Relaxed crystal structures

S (C2/c), relaxed in r2SCAN+rVV10:
{"group": "C2/c", "cell": {"a": 12.662, "b": 10.213, "c": 8.229, "beta": 107.62}, "sites": [["S", "8f", 0.0757, 0.189, 0.0622], ["S", "8f", 0.0757, 0.0363, 0.2308], ["S", "8f", 0.0749, 0.433, 0.7288], ["S", "8f", 0.1717, 0.4173, 0.3698], ["S", "8f", 0.2087, 0.3021, 0.1897]]}

Sb2AsS2 (C2/m), relaxed in rev-vdW-DF2:
{"group": "C2/m", "cell": {"a": 10.831, "b": 3.986, "c": 12.656, "beta": 116.57}, "sites": [["Sb", "4i", 0.0518, 0, 0.3287], ["Sb", "4i", 0.1893, 0, 0.1018], ["As", "4i", 0.3921, 0, 0.5098], ["S", "4i", 0.2056, 0, 0.7341], ["S", "4i", 0.4034, 0, 0.0776]]}
